Relaxed surfaces of GeO2 (P42/mnm)

Miller indices refer to the conventional cell with roughly a = 4.4 Å, c = 2.9 Å. A slab's termination, or an adsorbate's site, needn't be the most stable one. Unless it was free, the lattice is the bulk crystal's, which may come from another functional.

A (110) slab with CO added as an adsorbate (1 C, 18 Ge and 37 O atoms), relaxed in r2SCAN with the first 33 atoms held:
56
Lattice="2.87 6.2377 0 -5.7399 6.2377 0 0 0 22.5578" pbc="T T F"
O 0 0 5.687
O -2.87 6.238 5.687
O 0 6.238 5.687
O -1.435 1.964 6.761
O -1.435 4.274 6.761
O 1.435 4.274 6.761
Ge -4.305 6.238 6.76
Ge -1.435 6.238 6.76
Ge 1.435 6.238 6.76
O -4.305 8.202 6.761
O -1.435 8.202 6.761
O -1.435 10.511 6.761
Ge -2.87 3.119 7.018
Ge 0 3.119 7.018
Ge -2.87 9.357 7.018
O 0 0 8.132
O -2.87 6.238 8.132
O 0 6.238 8.132
O -2.87 3.119 8.823
O 0 3.119 8.823
O -2.87 9.357 8.823
Ge 0 0 10.029
Ge -1.435 3.119 10.029
Ge 1.435 3.119 10.029
O -4.305 4.992 10.029
O -1.435 4.992 10.029
O 1.435 4.992 10.029
Ge -2.87 6.238 10.029
Ge 0 6.238 10.029
O -4.305 7.484 10.029
O -1.435 7.484 10.029
O 1.435 7.484 10.029
Ge -1.435 9.357 10.029
O -2.861 9.355 11.223
O -0.009 9.356 11.222
O 0 3.118 11.259
O -5.736 6.239 11.927
O -2.87 6.239 11.926
O -0.003 6.239 11.928
Ge -2.863 9.356 13.016
Ge -0.007 9.356 13.016
Ge 0 3.119 13.119
O -1.464 1.955 13.274
O -1.461 4.278 13.263
O 1.465 4.284 13.268
Ge -4.301 6.246 13.288
Ge -1.439 6.23 13.288
Ge 1.435 6.237 13.277
O -4.28 8.199 13.27
O -1.432 8.199 13.297
O -1.438 10.514 13.296
O 0 0.042 14.371
O -2.87 6.237 14.375
O 0 6.191 14.371
C -0.002 3.145 15.406
O -0.007 3.148 16.525

A (110) slab (18 Ge and 36 O atoms), relaxed in HSE06+D4 with the first 33 atoms held:
54
Lattice="2.87 6.2377 0 -5.7399 6.2377 0 0 0 22.5578" pbc="T T F"
O 0 0 5.687
O -2.87 6.238 5.687
O 0 6.238 5.687
O -1.435 1.964 6.761
O -1.435 4.274 6.761
O 1.435 4.274 6.761
Ge -4.305 6.238 6.76
Ge -1.435 6.238 6.76
Ge 1.435 6.238 6.76
O -4.305 8.202 6.761
O -1.435 8.202 6.761
O -1.435 10.511 6.761
Ge -2.87 3.119 7.018
Ge 0 3.119 7.018
Ge -2.87 9.357 7.018
O 0 0 8.132
O -2.87 6.238 8.132
O 0 6.238 8.132
O -2.87 3.119 8.823
O 0 3.119 8.823
O -2.87 9.357 8.823
Ge 0 0 10.029
Ge -1.435 3.119 10.029
Ge 1.435 3.119 10.029
O -4.305 4.992 10.029
O -1.435 4.992 10.029
O 1.435 4.992 10.029
Ge -2.87 6.238 10.029
Ge 0 6.238 10.029
O -4.305 7.484 10.029
O -1.435 7.484 10.029
O 1.435 7.484 10.029
Ge -1.435 9.357 10.029
O -2.87 3.119 11.222
O 0 3.119 11.222
O -2.87 9.357 11.222
O 0 0 11.912
O -2.87 6.238 11.912
O 0 6.238 11.912
Ge -2.87 3.119 13.02
Ge 0 3.119 13.02
Ge -2.87 9.357 13.02
O -1.435 1.969 13.272
O -1.435 4.269 13.272
O 1.435 4.269 13.272
Ge -4.305 6.238 13.273
Ge -1.435 6.238 13.273
Ge 1.435 6.238 13.273
O -4.305 8.206 13.272
O -1.435 8.206 13.272
O -1.435 10.507 13.272
O 0 0 14.337
O -2.87 6.238 14.337
O 0 6.238 14.337

A (110) slab with CO added as an adsorbate (1 C, 18 Ge and 37 O atoms), relaxed in HSE06+D4 with the first 33 atoms held:
56
Lattice="2.87 6.2377 0 -5.7399 6.2377 0 0 0 22.5578" pbc="T T F"
O 0 0 5.687
O -2.87 6.238 5.687
O 0 6.238 5.687
O -1.435 1.964 6.761
O -1.435 4.274 6.761
O 1.435 4.274 6.761
Ge -4.305 6.238 6.76
Ge -1.435 6.238 6.76
Ge 1.435 6.238 6.76
O -4.305 8.202 6.761
O -1.435 8.202 6.761
O -1.435 10.511 6.761
Ge -2.87 3.119 7.018
Ge 0 3.119 7.018
Ge -2.87 9.357 7.018
O 0 0 8.132
O -2.87 6.238 8.132
O 0 6.238 8.132
O -2.87 3.119 8.823
O 0 3.119 8.823
O -2.87 9.357 8.823
Ge 0 0 10.029
Ge -1.435 3.119 10.029
Ge 1.435 3.119 10.029
O -4.305 4.992 10.029
O -1.435 4.992 10.029
O 1.435 4.992 10.029
Ge -2.87 6.238 10.029
Ge 0 6.238 10.029
O -4.305 7.484 10.029
O -1.435 7.484 10.029
O 1.435 7.484 10.029
Ge -1.435 9.357 10.029
O 0 3.119 11.243
O -2.862 9.356 11.21
O -0.008 9.357 11.21
O -5.737 6.237 11.912
O -2.87 6.238 11.912
O -0.003 6.238 11.912
Ge -2.863 9.357 12.996
Ge -0.007 9.356 12.996
Ge 0 3.119 13.086
O -1.462 1.96 13.244
O -1.46 4.273 13.242
O 1.462 4.278 13.245
O -4.28 8.202 13.241
Ge -4.301 6.247 13.261
Ge -1.439 6.229 13.262
Ge 1.435 6.238 13.252
O -1.433 8.204 13.269
O -1.437 10.51 13.27
O -0.001 0.041 14.336
O -2.87 6.238 14.34
O 0.001 6.198 14.336
C -0.001 3.112 15.399
O -0.002 3.101 16.513
